Relaxed crystal structures

IrBi4I2 (I4/m), relaxed in r2SCAN+rVV10:
{"group": "I4/m", "cell": {"a": 12.103, "c": 6.651}, "sites": [["Ir", "4e", 0, 0, 0.2096], ["Bi", "8h", 0.0878, 0.1788, 0], ["Bi", "8h", 0.1674, 0.0631, 0.5], ["I", "8h", 0.354, 0.1097, 0]]}

Bi3IrI2 (C2/m), relaxed in r2SCAN+rVV10:
{"group": "C2/m", "cell": {"a": 14.541, "b": 4.311, "c": 12.459, "beta": 95.42}, "sites": [["Ir", "4i", 0.2581, 0, 0.4185], ["Bi", "4i", 0.2862, 0, 0.208], ["Bi", "4i", 0.3617, 0, 0.632], ["Bi", "4i", 0.1163, 0, 0.5683], ["I", "4i", 0.3481, 0, 0.9104], ["I", "4i", 0.053, 0, 0.8191]]}

Bi4IrI3 (C2/m), relaxed in r2SCAN+rVV10:
{"group": "C2/m", "cell": {"a": 16.776, "b": 6.695, "c": 10.145, "beta": 93.8}, "sites": [["Ir", "4g", 0, 0.2121, 0], ["Bi", "4i", 0.0531, 0, 0.2308], ["Bi", "4i", 0.1341, 0, 0.9268], ["Bi", "4i", 0.6202, 0, 0.0876], ["Bi", "4i", 0.459, 0, 0.2014], ["I", "4i", 0.2397, 0, 0.2054], ["I", "4i", 0.8939, 0, 0.3739], ["I", "4i", 0.6252, 0, 0.4212]]}

Bi2PtI2 (I4/m), relaxed in r2SCAN+rVV10:
{"group": "I4/m", "cell": {"a": 12.063, "c": 5.236}, "sites": [["Pt", "4e", 0, 0, 0.2707], ["Bi", "8h", 0.086, 0.1787, 0], ["I", "8h", 0.3396, 0.1218, 0]]}

Ir2Bi7I3 (Cm), relaxed in r2SCAN+rVV10:
{"group": "Cm", "cell": {"a": 16.221, "b": 6.764, "c": 8.303, "beta": 114.89}, "sites": [["Ir", "4b", 0, 0.2157, 0], ["Bi", "2a", 0.9058, 0, 0.1375], ["Bi", "2a", 0.1403, 0, 0.0047], ["Bi", "2a", 0.9027, 0, 0.7023], ["Bi", "2a", 0.6441, 0, 0.1549], ["Bi", "2a", 0.3522, 0, 0.8786], ["Bi", "2a", 0.5041, 0, 0.7562], ["Bi", "2a", 0.4935, 0, 0.2615], ["I", "2a", 0.0533, 0, 0.543], ["I", "2a", 0.2825, 0, 0.3922], ["I", "2a", 0.7194, 0, 0.7561]]}

Bi3RuI2 (C2/m), relaxed in r2SCAN+rVV10:
{"group": "C2/m", "cell": {"a": 14.301, "b": 4.347, "c": 12.577, "beta": 97.65}, "sites": [["Bi", "4i", 0.1201, 0, 0.0658], ["Bi", "4i", 0.2866, 0, 0.71], ["Bi", "4i", 0.3544, 0, 0.1385], ["Ru", "4i", 0.2603, 0, 0.9221], ["I", "4i", 0.0525, 0, 0.314], ["I", "4i", 0.3499, 0, 0.4131]]}

Bi2IrI3 (C2/m), relaxed in r2SCAN+rVV10:
{"group": "C2/m", "cell": {"a": 14.732, "b": 4.146, "c": 13.293, "beta": 93.87}, "sites": [["Ir", "4i", 0.3178, 0, 0.3771], ["Bi", "4i", 0.2981, 0, 0.5895], ["Bi", "4i", 0.2547, 0, 0.1861], ["I", "4i", 0.0608, 0, 0.6312], ["I", "4i", 0.4085, 0, 0.8076], ["I", "4i", 0.1297, 0, 0.9265]]}
